Relaxed structures from a DFT study of an adlayer of RuCp on Ru(0001)

They can include metastable forms and reference structures, such as a clean host or a free molecule. Learned potentials proposed many of the starting structures, and made any amorphous part.

A slab (C30H30Ru106), relaxed in rev-vdW-DF2 with the first 50 atoms held:
166
Lattice="13.5531 0 0 -6.7765 11.7373 0 0 0 27.5" pbc="T T F"
Ru 0 1.565 6
Ru 2.711 1.565 6
Ru 5.421 1.565 6
Ru 8.132 1.565 6
Ru 10.842 1.565 6
Ru -1.355 3.912 6
Ru 1.355 3.912 6
Ru 4.066 3.912 6
Ru 6.777 3.912 6
Ru 9.487 3.912 6
Ru -2.711 6.26 6
Ru 0 6.26 6
Ru 2.711 6.26 6
Ru 5.421 6.26 6
Ru 8.132 6.26 6
Ru -4.066 8.607 6
Ru -1.355 8.607 6
Ru 1.355 8.607 6
Ru 4.066 8.607 6
Ru 6.776 8.607 6
Ru -5.421 10.955 6
Ru -2.711 10.955 6
Ru 0 10.955 6
Ru 2.711 10.955 6
Ru 5.421 10.955 6
Ru 1.355 0.782 8.138
Ru 4.066 0.782 8.138
Ru 6.777 0.782 8.138
Ru 9.487 0.782 8.138
Ru 12.198 0.782 8.138
Ru 0 3.13 8.138
Ru 2.711 3.13 8.138
Ru 5.421 3.13 8.138
Ru 8.132 3.13 8.138
Ru 10.843 3.13 8.138
Ru -1.355 5.477 8.138
Ru 1.355 5.477 8.138
Ru 4.066 5.477 8.138
Ru 6.777 5.477 8.138
Ru 9.487 5.477 8.138
Ru -2.711 7.825 8.138
Ru 0 7.825 8.138
Ru 2.711 7.825 8.138
Ru 5.421 7.825 8.138
Ru 8.132 7.825 8.138
Ru -4.066 10.172 8.138
Ru -1.355 10.172 8.138
Ru 1.355 10.172 8.138
Ru 4.066 10.172 8.138
Ru 6.777 10.172 8.138
Ru -0.001 1.56 10.272
Ru 2.713 1.576 10.284
Ru 5.412 1.56 10.282
Ru 8.129 1.562 10.273
Ru 10.842 1.554 10.259
Ru -1.367 3.91 10.263
Ru 1.348 3.919 10.277
Ru 4.075 3.906 10.285
Ru 6.785 3.913 10.277
Ru 9.495 3.917 10.256
Ru -2.712 6.26 10.304
Ru -0.006 6.264 10.256
Ru 2.714 6.257 10.273
Ru 5.418 6.263 10.271
Ru 8.137 6.272 10.263
Ru -4.067 8.598 10.256
Ru -1.348 8.596 10.262
Ru 1.366 8.613 10.259
Ru 4.066 8.603 10.264
Ru 6.767 8.614 10.261
Ru -2.712 10.948 10.277
Ru -5.421 10.959 10.272
Ru 0.006 10.956 10.272
Ru 2.708 10.957 10.264
Ru 5.425 10.957 10.264
Ru 9.495 0.752 12.314
Ru 12.171 0.769 12.319
Ru -0.012 3.139 12.336
Ru 8.129 3.139 12.331
Ru 10.847 3.182 12.342
Ru 1.348 5.469 12.333
Ru 6.79 5.482 12.333
Ru -0.047 7.803 12.34
Ru 2.736 7.845 12.313
Ru 8.18 7.793 12.342
Ru 5.423 7.854 12.319
Ru -4.053 10.17 12.33
Ru -1.355 10.157 12.334
Ru 1.382 10.154 12.32
Ru 4.068 10.172 12.337
Ru 6.745 10.184 12.313
Ru 4.027 0.737 12.45
Ru 1.369 0.791 12.352
Ru 6.764 0.786 12.353
Ru 4.071 5.462 12.353
Ru 5.485 3.115 12.451
Ru 2.692 3.189 12.451
Ru -1.331 5.438 12.489
Ru 9.44 5.477 12.491
Ru -2.687 7.865 12.489
Ru 5.317 1.45 14.532
Ru 2.66 1.71 14.531
Ru 4.219 3.883 14.531
H 9.024 2.172 14.577
Ru 10.725 4.716 14.563
H 1.747 6.728 14.577
Ru -1.306 6.922 14.563
Ru -3.975 7.136 14.564
H -5.333 9.88 14.571
H -0.041 0.239 14.748
H 4.296 6.959 14.748
H 1.167 11.584 14.743
H -0.073 2.958 14.838
H 6.666 5.627 14.836
H -1.169 10.195 14.837
H 11.598 1.784 15.204
C 9.618 2.809 15.237
C 0.898 6.923 15.236
H 6.598 7.844 15.196
C -5.079 9.048 15.232
H 0.792 9.15 15.198
C 7.052 0.129 15.303
C 0.65 0.871 15.306
C 4.498 6.044 15.307
C 0.616 2.301 15.374
C 5.754 5.358 15.373
C -0.945 11.12 15.373
C 10.987 2.6 15.579
C 7.608 7.966 15.574
C 0.393 8.214 15.575
H 8.151 4.36 15.898
H 0.291 4.878 15.901
H -3.005 9.546 15.898
C 9.148 3.945 15.953
C 0.15 5.949 15.954
C -3.862 8.889 15.952
C 1.667 0.415 16.196
C 6.939 1.236 16.194
C 3.596 5.392 16.198
C 4.98 0.025 16.311
C 1.601 2.718 16.309
C 5.623 4.298 16.309
H 7.723 1.951 16.414
H 2.586 5.714 16.42
H -4.883 11.116 16.418
C 11.361 3.587 16.528
C 8.274 7.152 16.526
C -0.648 8.045 16.524
H 6.407 3.62 16.611
H 1.798 3.736 16.61
H -2.775 11.422 16.615
C 5.655 1.177 16.803
C 2.26 1.557 16.802
C 4.288 4.307 16.803
C 10.231 4.427 16.756
C -0.809 6.646 16.756
C -3.987 7.712 16.757
H -1.223 3.666 17.014
H 7.857 6.274 17.013
H -1.201 8.845 17.009
H 10.17 5.242 17.468
H -1.484 6.187 17.468
H -3.253 7.359 17.471
H 3.042 1.543 17.556
H 5.278 1.86 17.558
H 3.886 3.638 17.557

A slab (C30H30Ru106), relaxed in rev-vdW-DF2 with the first 50 atoms held:
166
Lattice="13.5531 0 0 -6.7765 11.7373 0 0 0 27.5" pbc="T T F"
Ru 0 1.565 6
Ru 2.711 1.565 6
Ru 5.421 1.565 6
Ru 8.132 1.565 6
Ru 10.842 1.565 6
Ru -1.355 3.912 6
Ru 1.355 3.912 6
Ru 4.066 3.912 6
Ru 6.777 3.912 6
Ru 9.487 3.912 6
Ru -2.711 6.26 6
Ru 0 6.26 6
Ru 2.711 6.26 6
Ru 5.421 6.26 6
Ru 8.132 6.26 6
Ru -4.066 8.607 6
Ru -1.355 8.607 6
Ru 1.355 8.607 6
Ru 4.066 8.607 6
Ru 6.776 8.607 6
Ru -5.421 10.955 6
Ru -2.711 10.955 6
Ru 0 10.955 6
Ru 2.711 10.955 6
Ru 5.421 10.955 6
Ru 1.355 0.782 8.138
Ru 4.066 0.782 8.138
Ru 6.777 0.782 8.138
Ru 9.487 0.782 8.138
Ru 12.198 0.782 8.138
Ru 0 3.13 8.138
Ru 2.711 3.13 8.138
Ru 5.421 3.13 8.138
Ru 8.132 3.13 8.138
Ru 10.843 3.13 8.138
Ru -1.355 5.477 8.138
Ru 1.355 5.477 8.138
Ru 4.066 5.477 8.138
Ru 6.777 5.477 8.138
Ru 9.487 5.477 8.138
Ru -2.711 7.825 8.138
Ru 0 7.825 8.138
Ru 2.711 7.825 8.138
Ru 5.421 7.825 8.138
Ru 8.132 7.825 8.138
Ru -4.066 10.172 8.138
Ru -1.355 10.172 8.138
Ru 1.355 10.172 8.138
Ru 4.066 10.172 8.138
Ru 6.777 10.172 8.138
Ru 10.853 1.56 10.246
Ru 9.485 3.883 10.237
Ru 0.008 1.575 10.26
Ru 2.716 1.571 10.272
Ru 5.408 1.564 10.291
Ru 8.119 1.562 10.26
Ru -1.341 3.913 10.277
Ru 1.357 3.914 10.268
Ru 4.059 3.915 10.29
Ru 6.78 3.91 10.271
Ru -2.711 6.262 10.268
Ru -0.002 6.27 10.264
Ru 2.731 6.268 10.294
Ru 5.411 6.263 10.292
Ru 8.129 6.265 10.259
Ru -4.061 8.593 10.282
Ru -1.358 8.61 10.273
Ru 1.36 8.612 10.277
Ru 4.069 8.606 10.288
Ru 6.771 8.603 10.264
Ru -5.424 10.938 10.259
Ru -2.707 10.963 10.29
Ru -0.006 10.954 10.286
Ru 2.697 10.955 10.268
Ru 5.43 10.955 10.251
Ru 1.321 0.767 12.327
Ru 6.762 0.778 12.343
Ru 9.486 0.791 12.331
Ru 12.22 0.788 12.307
Ru 10.923 3.094 12.324
Ru -1.369 5.489 12.338
Ru 1.358 5.525 12.336
Ru 6.791 5.509 12.342
Ru 9.487 5.475 12.349
Ru 0.006 7.841 12.33
Ru -4.059 10.165 12.321
Ru -1.357 10.169 12.346
Ru 6.776 10.167 12.327
Ru 4.079 10.315 12.339
Ru 4.054 0.787 12.416
Ru -0.025 3.116 12.399
Ru 5.443 3.119 12.369
Ru 8.076 3.086 12.351
Ru 4.07 5.472 12.418
Ru -2.741 7.798 12.398
Ru 2.632 7.794 12.416
Ru 5.519 7.773 12.439
Ru 8.172 7.782 12.397
Ru 1.33 10.186 12.351
Ru 2.69 3.154 12.495
Ru 4.165 8.808 14.219
Ru 9.565 3.821 14.35
H 10.095 0.744 14.457
Ru 2.243 1.657 14.54
Ru 1.382 4.175 14.526
Ru 4.067 3.689 14.558
H 7.044 3.881 14.628
Ru 9.47 6.476 14.558
H 0.19 7.044 14.674
H -6.237 10.895 14.688
H -3.534 10.621 14.924
H 8.291 9.095 15.043
C 9.932 1.641 15.069
H -1.506 4.993 15.07
H 12.004 2.469 15.234
H 5.672 6.115 15.205
C 6.168 3.93 15.266
C 0.396 6.149 15.261
H -2.54 8.876 15.314
C -5.569 11.505 15.297
H 7.742 1.616 15.394
C -4.16 11.343 15.438
H 5.015 11.411 15.419
C 10.958 2.523 15.529
C -0.507 5.073 15.495
H 2.351 10.864 15.528
C 8.697 2.081 15.606
C 5.479 5.127 15.618
C -4.719 8.333 15.584
C -3.3 8.211 15.715
C 4.562 10.476 15.733
C 3.164 10.197 15.799
H 5.822 1.787 15.868
C 5.545 2.834 15.945
H 2.501 6.474 15.886
C 1.608 5.869 15.95
C 0.804 0.868 16.103
H -0.216 1.213 16.232
C 8.231 7.208 16.233
C 5.268 9.314 16.173
C 3.09 0.603 16.337
H 7.167 7.013 16.313
C 3.004 8.861 16.251
H 6.345 9.227 16.283
C 10.354 3.455 16.437
C 0.117 4.158 16.398
H 2.049 8.378 16.422
C 8.954 3.188 16.469
C 4.464 4.779 16.55
C -3.032 7.018 16.459
C 4.304 8.318 16.494
H 4.115 0.7 16.676
C 1.418 4.657 16.693
H -2.044 6.658 16.732
C 1.962 1.374 16.764
H -0.334 3.274 16.834
C 4.506 3.375 16.763
C 9.273 6.418 16.802
H 4.532 7.335 16.889
H 8.197 3.719 17.038
H 10.881 4.217 17.001
H 3.791 5.464 17.047
H 2.116 4.217 17.393
H 9.132 5.542 17.422
H 1.96 2.171 17.497
H 3.89 2.823 17.462

A slab (C30H30Ru106), relaxed in rev-vdW-DF2 with the first 50 atoms held:
166
Lattice="13.5531 0 0 -6.7765 11.7373 0 0 0 27.5" pbc="T T F"
Ru 0 1.565 6
Ru 2.711 1.565 6
Ru 5.421 1.565 6
Ru 8.132 1.565 6
Ru 10.842 1.565 6
Ru -1.355 3.912 6
Ru 1.355 3.912 6
Ru 4.066 3.912 6
Ru 6.777 3.912 6
Ru 9.487 3.912 6
Ru -2.711 6.26 6
Ru 0 6.26 6
Ru 2.711 6.26 6
Ru 5.421 6.26 6
Ru 8.132 6.26 6
Ru -4.066 8.607 6
Ru -1.355 8.607 6
Ru 1.355 8.607 6
Ru 4.066 8.607 6
Ru 6.776 8.607 6
Ru -5.421 10.955 6
Ru -2.711 10.955 6
Ru 0 10.955 6
Ru 2.711 10.955 6
Ru 5.421 10.955 6
Ru 1.355 0.782 8.138
Ru 4.066 0.782 8.138
Ru 6.777 0.782 8.138
Ru 9.487 0.782 8.138
Ru 12.198 0.782 8.138
Ru 0 3.13 8.138
Ru 2.711 3.13 8.138
Ru 5.421 3.13 8.138
Ru 8.132 3.13 8.138
Ru 10.843 3.13 8.138
Ru -1.355 5.477 8.138
Ru 1.355 5.477 8.138
Ru 4.066 5.477 8.138
Ru 6.777 5.477 8.138
Ru 9.487 5.477 8.138
Ru -2.711 7.825 8.138
Ru 0 7.825 8.138
Ru 2.711 7.825 8.138
Ru 5.421 7.825 8.138
Ru 8.132 7.825 8.138
Ru -4.066 10.172 8.138
Ru -1.355 10.172 8.138
Ru 1.355 10.172 8.138
Ru 4.066 10.172 8.138
Ru 6.777 10.172 8.138
Ru -0.01 1.568 10.246
Ru 10.842 1.556 10.235
Ru 9.487 3.896 10.244
Ru 5.436 10.958 10.232
Ru 2.704 1.58 10.263
Ru 5.418 1.559 10.284
Ru 8.119 1.578 10.279
Ru -1.36 3.92 10.285
Ru 1.357 3.919 10.269
Ru 4.08 3.898 10.312
Ru 6.785 3.912 10.303
Ru 2.722 6.239 10.28
Ru -2.693 6.27 10.273
Ru 0.003 6.265 10.288
Ru 5.41 6.264 10.31
Ru 8.117 6.262 10.251
Ru -4.064 8.596 10.261
Ru -1.352 8.603 10.281
Ru 1.366 8.606 10.292
Ru 4.06 8.603 10.278
Ru 6.749 8.609 10.261
Ru -5.422 10.945 10.258
Ru -2.703 10.947 10.27
Ru 2.696 10.946 10.261
Ru 0.009 10.954 10.295
Ru 1.343 0.768 12.3
Ru 9.482 0.787 12.31
Ru 12.168 0.792 12.29
Ru 0 3.127 12.335
Ru 10.866 3.124 12.334
Ru 1.34 5.492 12.348
Ru 8.143 7.811 12.326
Ru -4.066 10.176 12.317
Ru -1.342 10.163 12.346
Ru 6.762 10.179 12.305
Ru 4.011 0.717 12.397
Ru 6.786 0.77 12.363
Ru 8.159 3.159 12.397
Ru 4.078 5.409 12.403
Ru -1.356 5.458 12.395
Ru 6.797 5.513 12.361
Ru 9.499 5.532 12.36
Ru -2.755 7.829 12.382
Ru -0.006 7.811 12.351
Ru 2.624 7.757 12.423
Ru 5.44 7.842 12.392
Ru 1.399 10.145 12.38
Ru 4.085 10.331 12.365
Ru 2.674 3.145 12.457
Ru 5.505 3.061 12.472
Ru 3.631 9.067 14.286
H 4.335 6.644 14.425
Ru 5.211 1.212 14.529
Ru 2.538 1.534 14.496
Ru 4.171 3.605 14.52
Ru 9.997 4.288 14.466
Ru 9.218 6.792 14.495
H -0.322 2.566 14.617
H -5.362 9.626 14.638
H 6.702 11.61 14.666
H -0.868 9.956 14.853
H 1.158 11.693 14.908
H 11.365 1.641 14.976
H 8.702 1.799 15.083
H 6.59 5.287 15.142
C 4.38 5.742 15.052
C 0.544 0.575 15.227
C 0.399 1.997 15.21
H -2.757 9.155 15.185
C -4.97 8.827 15.265
C 6.993 0.098 15.432
C -0.874 10.907 15.395
C 10.806 2.418 15.489
C 5.581 5.102 15.518
C 9.387 2.488 15.559
C -3.595 8.584 15.562
H 2.237 5.494 15.667
C 3.276 5.205 15.801
H 6.741 7.68 15.787
H 3.351 11.603 15.795
C 7.814 7.796 15.884
H 1.306 9.808 16.005
C 3.444 10.538 15.98
C 1.313 2.549 16.14
C 2.364 9.595 16.085
C 1.556 0.249 16.173
C 11.334 3.562 16.159
C 4.659 9.826 16.194
H 5.66 10.248 16.194
C -1.91 11.427 16.215
C 6.651 1.152 16.327
C 9.033 3.651 16.333
H -1.172 3.824 16.263
H 1.392 3.603 16.373
C -3.52 7.458 16.448
C 2.913 8.324 16.394
C 4.326 8.456 16.436
H -2.866 10.958 16.404
H 2.345 7.415 16.549
H -4.923 10.983 16.46
H 7.292 1.964 16.639
H 8.027 3.974 16.582
C 5.215 4.204 16.554
C 2.042 1.469 16.728
C 3.807 4.265 16.731
C 10.246 4.291 16.72
C 8.703 6.976 16.655
H 5.018 7.655 16.67
C 5.328 0.916 16.785
H -2.597 7.068 16.869
H 5.889 3.572 17.122
H 8.395 6.151 17.29
H 10.347 5.155 17.364
H 2.781 1.549 17.517
H 4.791 1.532 17.498
H 3.249 3.702 17.473

A slab (C35H35Ru107), relaxed in rev-vdW-DF2 with the first 50 atoms held:
177
Lattice="13.5531 0 0 -6.7765 11.7373 0 0 0 27.5" pbc="T T F"
Ru 0 1.565 6
Ru 2.711 1.565 6
Ru 5.421 1.565 6
Ru 8.132 1.565 6
Ru 10.842 1.565 6
Ru -1.355 3.912 6
Ru 1.355 3.912 6
Ru 4.066 3.912 6
Ru 6.777 3.912 6
Ru 9.487 3.912 6
Ru -2.711 6.26 6
Ru 0 6.26 6
Ru 2.711 6.26 6
Ru 5.421 6.26 6
Ru 8.132 6.26 6
Ru -4.066 8.607 6
Ru -1.355 8.607 6
Ru 1.355 8.607 6
Ru 4.066 8.607 6
Ru 6.776 8.607 6
Ru -5.421 10.955 6
Ru -2.711 10.955 6
Ru 0 10.955 6
Ru 2.711 10.955 6
Ru 5.421 10.955 6
Ru 1.355 0.782 8.138
Ru 4.066 0.782 8.138
Ru 6.777 0.782 8.138
Ru 9.487 0.782 8.138
Ru 12.198 0.782 8.138
Ru 0 3.13 8.138
Ru 2.711 3.13 8.138
Ru 5.421 3.13 8.138
Ru 8.132 3.13 8.138
Ru 10.843 3.13 8.138
Ru -1.355 5.477 8.138
Ru 1.355 5.477 8.138
Ru 4.066 5.477 8.138
Ru 6.777 5.477 8.138
Ru 9.487 5.477 8.138
Ru -2.711 7.825 8.138
Ru 0 7.825 8.138
Ru 2.711 7.825 8.138
Ru 5.421 7.825 8.138
Ru 8.132 7.825 8.138
Ru -4.066 10.172 8.138
Ru -1.355 10.172 8.138
Ru 1.355 10.172 8.138
Ru 4.066 10.172 8.138
Ru 6.777 10.172 8.138
Ru 10.839 1.552 10.24
Ru 9.492 3.918 10.248
Ru 2.686 10.959 10.232
Ru 5.439 10.957 10.244
Ru 0 1.567 10.262
Ru 2.705 1.575 10.276
Ru 5.411 1.556 10.276
Ru 8.123 1.575 10.26
Ru -1.365 3.909 10.256
Ru 1.354 3.921 10.274
Ru 4.076 3.901 10.295
Ru 6.782 3.918 10.271
Ru -2.711 6.263 10.306
Ru -0.004 6.262 10.26
Ru 2.722 6.259 10.294
Ru 5.41 6.263 10.278
Ru 8.133 6.273 10.264
Ru -4.063 8.596 10.263
Ru -1.346 8.592 10.27
Ru 1.375 8.607 10.28
Ru 4.065 8.601 10.281
Ru 6.758 8.614 10.274
Ru -2.715 10.944 10.272
Ru -5.424 10.951 10.286
Ru 0.003 10.95 10.283
Ru 1.351 0.785 12.342
Ru 6.775 0.78 12.342
Ru 9.467 0.779 12.293
Ru 12.18 0.805 12.3
Ru -0.011 3.145 12.331
Ru 8.133 3.147 12.33
Ru 10.85 3.162 12.327
Ru 1.362 5.493 12.339
Ru 6.779 5.504 12.332
Ru -4.071 10.164 12.331
Ru -1.362 10.161 12.336
Ru 1.377 10.157 12.328
Ru 6.736 10.184 12.344
Ru 4.054 10.339 12.341
Ru 4.006 0.723 12.415
Ru 5.49 3.089 12.435
Ru 4.074 5.426 12.382
Ru -0.035 7.793 12.358
Ru 2.72 7.81 12.393
Ru 5.48 7.809 12.404
Ru 8.173 7.785 12.359
Ru 2.695 3.176 12.453
Ru -1.368 5.42 12.471
Ru 9.451 5.5 12.477
Ru -2.658 7.838 12.491
Ru 4.248 9.135 14.302
Ru 5.281 1.276 14.508
Ru 2.613 1.655 14.517
Ru 4.268 3.717 14.541
H 10.28 1.609 14.596
Ru 10.646 4.623 14.566
Ru -1.289 6.779 14.584
Ru -3.926 7.088 14.576
H 1.09 11.396 14.633
H -0.164 0.341 14.657
H 8.029 3.105 14.74
H 1.372 5.367 14.737
H 4.403 6.706 14.704
H 1.451 8.075 14.731
H 7.133 8.783 14.711
H -1.238 9.975 14.705
H -0.064 3.05 14.787
H 6.767 5.383 14.803
H -4.029 10.086 14.784
C 0.548 0.927 15.241
C 10.146 2.487 15.227
C -1.024 10.905 15.246
C 0.206 11.641 15.223
C 0.593 2.355 15.32
C 8.961 3.285 15.289
C 4.604 5.806 15.285
C 0.72 6.035 15.312
C 0.753 7.467 15.305
C 8.006 8.495 15.295
C -4.294 9.186 15.348
C 5.861 5.125 15.36
H 10.77 0.026 15.665
C 4.058 10.71 15.911
H 1.912 10.057 15.983
C 1.522 0.407 16.146
C 2.964 9.81 16.072
C 6.889 0.961 16.174
C 11.082 3.003 16.172
C 3.713 5.184 16.21
C 8.073 7.407 16.216
C 5.26 9.979 16.163
H 6.266 10.384 16.15
C -1.883 11.535 16.194
C 1.581 2.71 16.279
C 5.733 4.076 16.31
C 9.166 4.288 16.282
C -0.257 5.624 16.265
C -0.195 7.934 16.263
C -3.471 8.535 16.311
H 7.691 1.644 16.432
H 12.052 2.574 16.401
H 2.703 5.512 16.432
H 7.27 6.711 16.431
C 3.492 8.538 16.445
H -5.083 11.096 16.364
H -0.489 4.601 16.529
C 4.902 8.644 16.511
H -0.358 8.972 16.536
H -2.875 11.201 16.468
H 6.517 3.394 16.606
H 1.81 3.716 16.6
H 8.427 5.006 16.608
H -2.479 8.849 16.604
H 2.904 7.654 16.661
C 5.593 0.904 16.76
C 2.168 1.509 16.774
C 4.403 4.103 16.823
C 10.476 4.122 16.814
C -0.828 6.796 16.842
C -4.196 7.428 16.835
H 5.587 7.849 16.779
H 2.936 1.44 17.539
H 5.22 1.56 17.541
H 4.001 3.44 17.584
H -2.632 4.716 17.608
H -3.846 6.742 17.6
H -1.584 6.817 17.622

A slab (C35H35Ru107), relaxed in rev-vdW-DF2 with the first 50 atoms held:
177
Lattice="13.5531 0 0 -6.7765 11.7373 0 0 0 27.5" pbc="T T F"
Ru 0 1.565 6
Ru 2.711 1.565 6
Ru 5.421 1.565 6
Ru 8.132 1.565 6
Ru 10.842 1.565 6
Ru -1.355 3.912 6
Ru 1.355 3.912 6
Ru 4.066 3.912 6
Ru 6.777 3.912 6
Ru 9.487 3.912 6
Ru -2.711 6.26 6
Ru 0 6.26 6
Ru 2.711 6.26 6
Ru 5.421 6.26 6
Ru 8.132 6.26 6
Ru -4.066 8.607 6
Ru -1.355 8.607 6
Ru 1.355 8.607 6
Ru 4.066 8.607 6
Ru 6.776 8.607 6
Ru -5.421 10.955 6
Ru -2.711 10.955 6
Ru 0 10.955 6
Ru 2.711 10.955 6
Ru 5.421 10.955 6
Ru 1.355 0.782 8.138
Ru 4.066 0.782 8.138
Ru 6.777 0.782 8.138
Ru 9.487 0.782 8.138
Ru 12.198 0.782 8.138
Ru 0 3.13 8.138
Ru 2.711 3.13 8.138
Ru 5.421 3.13 8.138
Ru 8.132 3.13 8.138
Ru 10.843 3.13 8.138
Ru -1.355 5.477 8.138
Ru 1.355 5.477 8.138
Ru 4.066 5.477 8.138
Ru 6.777 5.477 8.138
Ru 9.487 5.477 8.138
Ru -2.711 7.825 8.138
Ru 0 7.825 8.138
Ru 2.711 7.825 8.138
Ru 5.421 7.825 8.138
Ru 8.132 7.825 8.138
Ru -4.066 10.172 8.138
Ru -1.355 10.172 8.138
Ru 1.355 10.172 8.138
Ru 4.066 10.172 8.138
Ru 6.777 10.172 8.138
Ru 1.368 8.61 10.242
Ru 4.074 8.586 10.236
Ru 10.845 1.547 10.271
Ru 0.006 1.554 10.275
Ru 2.72 1.577 10.286
Ru 5.417 1.558 10.271
Ru 8.14 1.563 10.286
Ru -1.364 3.908 10.264
Ru 1.345 3.914 10.27
Ru 4.075 3.909 10.274
Ru 6.792 3.916 10.269
Ru 9.498 3.921 10.266
Ru -2.712 6.258 10.309
Ru -0.006 6.26 10.252
Ru 2.707 6.251 10.263
Ru 5.425 6.262 10.279
Ru 8.144 6.274 10.268
Ru -4.064 8.599 10.26
Ru -1.349 8.595 10.253
Ru 6.771 8.626 10.279
Ru -2.715 10.947 10.271
Ru -5.427 10.96 10.291
Ru -0.003 10.954 10.263
Ru 2.704 10.967 10.252
Ru 5.428 10.957 10.28
Ru 6.774 0.781 12.334
Ru -0.022 3.12 12.335
Ru 8.144 3.13 12.332
Ru 1.341 5.467 12.334
Ru 4.068 5.481 12.339
Ru 6.799 5.473 12.328
Ru -0.033 7.808 12.326
Ru 2.731 7.813 12.296
Ru 5.412 7.842 12.32
Ru -1.369 10.15 12.326
Ru -4.08 10.168 12.335
Ru 1.352 10.154 12.3
Ru 4.056 0.74 12.44
Ru 9.504 0.744 12.352
Ru 1.403 0.81 12.367
Ru 12.189 0.822 12.404
Ru 5.497 3.132 12.412
Ru 2.7 3.195 12.433
Ru 10.856 3.184 12.357
Ru 8.188 7.806 12.355
Ru 3.938 10.084 12.357
Ru 6.784 10.186 12.39
Ru -1.338 5.438 12.501
Ru 9.439 5.498 12.518
Ru -2.661 7.852 12.494
Ru 4.874 10.92 14.322
Ru 5.397 1.484 14.498
Ru 2.789 1.796 14.519
Ru 4.332 3.94 14.495
H 5.965 6.534 14.539
H 0.047 10.505 14.528
H -0.238 1.996 14.621
Ru -2.76 4.778 14.587
Ru -1.239 6.96 14.575
Ru -3.907 7.158 14.588
H 1.447 8.328 14.632
H 10.737 1.785 14.723
H 7.085 8.747 14.708
H 1.458 5.633 14.83
H -4.149 10.142 14.823
H 8.351 3.083 14.889
H 8.364 0.899 15.004
H -5.967 11.333 15.031
C 5.386 5.872 15.188
H 3.36 6.818 15.172
C -0.213 11.344 15.178
C 0.628 1.798 15.254
C 10.524 2.669 15.322
C 0.789 7.742 15.272
C 7.955 8.474 15.303
C 9.261 3.332 15.438
C 0.798 6.315 15.373
C -4.384 9.232 15.382
C 1.183 0.502 15.493
C 7.395 0.731 15.462
C 4.011 6.032 15.542
H 2.567 9.6 15.657
H 6.905 4.362 15.807
H 4.959 8.32 15.845
C 5.895 4.74 15.88
C 3.522 10.044 15.912
H -2.246 10.788 15.905
C -1.414 11.478 15.926
C 1.367 2.739 16.012
H 1.211 3.809 16.018
C 4.775 9.375 16.012
C 11.434 3.31 16.216
C 8.051 7.395 16.234
C -0.187 8.245 16.184
H 9.745 0.439 16.337
C 3.735 11.415 16.258
C 6.734 1.538 16.425
H -1.093 3.013 16.395
C 9.393 4.361 16.408
C -0.161 5.946 16.356
C -3.548 8.614 16.352
H -0.388 9.29 16.39
C 5.75 10.335 16.424
C 2.218 0.633 16.454
C 3.682 5.036 16.494
H 7.267 6.682 16.46
H 6.792 10.123 16.633
C 5.105 11.587 16.588
C 5.471 0.936 16.704
C 4.834 4.22 16.69
H -0.36 4.941 16.697
H 8.604 5.019 16.746
H -2.571 8.96 16.66
C 2.357 2.02 16.753
C -0.778 7.129 16.843
H 12.351 0.774 16.909
H 7.133 2.437 16.885
C 10.734 4.362 16.873
C -4.229 7.478 16.866
H -3.983 11.557 16.887
H 2.726 4.934 16.999
H 4.749 1.276 17.436
H 4.926 3.399 17.392
H 3.038 2.458 17.474
H -2.412 5.024 17.631
H -3.856 6.815 17.641
H -1.535 7.176 17.62
